Relaxed crystal structures

In3AsSe2 (P3m1), relaxed in r2SCAN+rVV10:
{"group": "P3m1", "cell": {"a": 4.138, "c": 11.776}, "sites": [["Se", "1a", 0, 0, 0], ["In", "1b", "1/3", "2/3", 0.0982], ["As", "1b", "1/3", "2/3", 0.3166], ["In", "1c", "2/3", "1/3", 0.4048], ["In", "1c", "2/3", "1/3", 0.6418], ["Se", "1b", "1/3", "2/3", 0.7452]]}

InSe (R-3m), relaxed in r2SCAN+rVV10:
{"group": "R-3m", "cell": {"a": 4.024, "c": 25.324}, "sites": [["In", "6c", 0, 0, 0.055], ["Se", "6c", 0, 0, 0.2284]]}

InSe (P-3m1), relaxed in r2SCAN+rVV10:
{"group": "P-3m1", "cell": {"a": 4.03, "c": 8.361}, "sites": [["In", "2c", 0, 0, 0.1665], ["Se", "2d", "1/3", "2/3", 0.3174]]}

In4TeSe3 (P3m1), relaxed in r2SCAN+rVV10:
{"group": "P3m1", "cell": {"a": 4.109, "c": 16.914}, "sites": [["Se", "1c", "2/3", "1/3", 0], ["In", "1a", 0, 0, 0.0722], ["In", "1a", 0, 0, 0.237], ["Se", "1b", "1/3", "2/3", 0.3087], ["Se", "1c", "2/3", "1/3", 0.4855], ["In", "1a", 0, 0, 0.5576], ["In", "1a", 0, 0, 0.7217], ["Te", "1b", "1/3", "2/3", 0.8096]]}

In3TeSe2 (P63cm), relaxed in r2SCAN+rVV10:
{"group": "P6_3cm", "cell": {"a": 7.144, "c": 17.162}, "sites": [["Se", "6c", 0.6666, 0, 0], ["In", "6c", 0.3329, 0, 0.0707], ["In", "6c", 0.3247, 0, 0.2327], ["Se", "2a", 0, 0, 0.3059], ["Te", "4b", "1/3", "2/3", 0.3174]]}

In4TeSe3 (R-3m), relaxed in r2SCAN+rVV10:
{"group": "R-3m", "cell": {"a": 8.188, "c": 25.877}, "sites": [["In", "6c", 0, 0, 0.0539], ["In", "18h", 0.4981, 0.5019, 0.0537], ["Te", "6c", 0, 0, 0.2219], ["Se", "18h", 0.4996, 0.5004, 0.2321]]}

In2Se3 (C2), relaxed in r2SCAN+rVV10:
{"group": "C2", "cell": {"a": 6.791, "b": 4.049, "c": 9.706, "beta": 102.86}, "sites": [["In", "4c", 0.1162, 0, 0.7986], ["Se", "2a", 0, 0.374, 0], ["Se", "4c", 0.229, 0.4953, 0.6599]]}

In2TeSe2 (C2), relaxed in r2SCAN+rVV10:
{"group": "C2", "cell": {"a": 6.994, "b": 4.11, "c": 9.905, "beta": 103.23}, "sites": [["In", "4c", 0.1074, 0, 0.7841], ["Te", "2a", 0, 0.3922, 0], ["Se", "4c", 0.2239, 0.4964, 0.6516]]}

In4TeSe5 (P2), relaxed in r2SCAN+rVV10:
{"group": "P2", "cell": {"a": 6.894, "b": 4.081, "c": 9.809, "beta": 102.75}, "sites": [["In", "2e", 0.1123, 0, 0.7877], ["In", "2e", 0.6079, 0.5224, 0.7944], ["Te", "1a", 0, 0.3981, 0], ["Se", "1c", 0.5, 0.8843, 0], ["Se", "2e", 0.2285, 0.5006, 0.6542], ["Se", "2e", 0.7234, 1.0135, 0.6571]]}

In4TeSe5 (P1), relaxed in r2SCAN:
{"group": "P1", "cell": {"a": 4.096, "b": 6.954, "c": 10.167, "alpha": 101.52, "beta": 91.77, "gamma": 90.35}, "sites": [["In", "1a", 0, 0.9975, 0.9917], ["In", "1a", 0.0256, 0.1989, 0.556], ["In", "1a", 0.5063, 0.6807, 0.5534], ["In", "1a", 0.4964, 0.4624, 0.9459], ["Te", "1a", 0.6469, 0.0627, 0.7627], ["Se", "1a", 0.0119, 0.3772, 0.0953], ["Se", "1a", 0.1423, 0.5521, 0.7422], ["Se", "1a", 0.5013, 0.84, 0.0923], ["Se", "1a", 0.5233, 0.3064, 0.4193], ["Se", "1a", 1.0072, 0.8136, 0.4294]]}

In2Se3 (R-3c), relaxed in r2SCAN+rVV10:
{"group": "R-3c", "cell": {"a": 6.906, "c": 18.523}, "sites": [["In", "12c", 0, 0, 0.3546], ["Se", "18e", 0.2989, 0, 0.25]]}

In2Se3 (P21/c), relaxed in r2SCAN+rVV10:
{"group": "P2_1/c", "cell": {"a": 9.756, "b": 4.033, "c": 13.776, "beta": 103.16}, "sites": [["Se", "4e", 0.0049, 0.1444, 0.13], ["In", "4e", 0.8072, 0.7479, 0.1837], ["In", "4e", 0.7883, 0.2983, 0.4205], ["Se", "4e", 0.6564, 0.2431, 0.2305], ["Se", "4e", 0.6692, 0.7997, 0.4905]]}
